Relaxed structures: GaAs0.3125Sb0.6875/AlAs0.625Sb0.375 on InP(001)

Each layer is strained to the substrate's lattice, and an alloy is one quasirandom cell.

A superlattice of the two layers (Al24As26Ga24Sb22), relaxed in r2SCAN:
96
Lattice="8.3226 0 0 0 8.3226 0 0 0 35.5659" pbc="T T T"
Ga 0.003 4.181 0.649
Ga 0.069 8.305 0.749
Ga 4.07 0.077 0.847
Ga 4.16 4.064 0.756
Sb 6.265 0 2.326
Sb 2.044 4.156 2.27
Sb 6.279 4.164 2.28
As 2.036 8.315 2.278
Ga 1.967 1.986 3.742
Ga 2.071 6.318 3.792
Ga 6.37 2.103 3.866
Ga 6.243 6.223 3.909
Sb 4.132 2.082 5.246
As 0.046 2.081 5.294
As 0.032 6.241 5.258
As 4.123 6.235 5.253
Ga 0.01 8.312 6.642
Ga 0.095 4.174 6.705
Ga 4.157 8.225 6.696
Ga 4.057 4.249 6.758
As 2.067 4.185 8.229
Sb 2.072 8.309 8.246
Sb 6.255 8.303 8.24
Sb 6.247 4.181 8.256
Ga 2.082 2.187 9.71
Ga 2.071 6.144 9.734
Ga 6.237 2.064 9.825
Ga 6.253 6.26 9.856
Sb 0.037 2.079 11.372
Sb 4.12 2.079 11.377
Sb 0.043 6.244 11.373
Sb 4.122 6.242 11.38
Ga 8.32 4.175 12.931
Ga 4.165 4.16 12.955
Ga 0.121 8.307 12.99
Ga 4.038 8.321 13.012
Sb 2.067 4.171 14.507
Sb 6.257 4.181 14.52
As 2.064 8.297 14.53
Sb 6.255 8.303 14.478
Ga 2.005 1.991 15.968
Ga 6.339 2.069 16.041
Ga 2.074 6.311 16.062
Ga 6.245 6.254 16.132
As 0.027 2.065 17.467
Sb 4.152 2.069 17.493
As 0.016 6.254 17.503
As 4.145 6.256 17.508
Al 0.004 0.014 18.869
Al 0.021 4.146 18.865
Al 4.145 4.26 18.979
Al 4.162 8.228 18.988
As 2.045 4.166 20.334
As 6.281 4.164 20.3
As 2.045 8.32 20.295
As 6.282 8.32 20.289
Al 2.071 2.057 21.708
Al 6.254 2.061 21.696
Al 1.968 6.266 21.68
Al 6.357 6.26 21.667
As 4.165 2.027 23.09
As 8.321 2.047 23.101
Sb 4.166 6.274 23.158
As 8.321 6.289 23.155
Al 0 4.154 24.426
Al 4.163 4.018 24.53
Al 8.321 0.026 24.598
Al 4.163 0.123 24.699
As 2.046 0.057 26.058
As 6.277 0.057 26.058
Sb 2.045 4.125 26.075
Sb 6.279 4.126 26.076
Al 2.078 6.362 27.5
Al 6.244 6.364 27.497
Al 1.962 1.98 27.628
Al 6.361 1.979 27.626
Sb 4.164 2.046 29.114
As 8.32 2.038 29.131
Sb 4.163 6.279 29.12
Sb 8.32 6.27 29.117
Al 8.315 4.044 30.597
Al 0 0.103 30.654
Al 4.168 4.152 30.702
Al 4.161 0.01 30.764
As 2.045 4.118 32.032
As 2.045 0.037 32.075
As 6.278 0.037 32.078
As 6.277 4.119 32.068
Al 1.97 6.233 33.364
Al 6.356 6.252 33.394
Al 2.071 2.083 33.496
Al 6.248 2.063 33.523
As 0.017 6.259 34.848
As 0.012 2.064 34.892
As 4.144 2.054 34.893
Sb 4.148 6.251 34.865
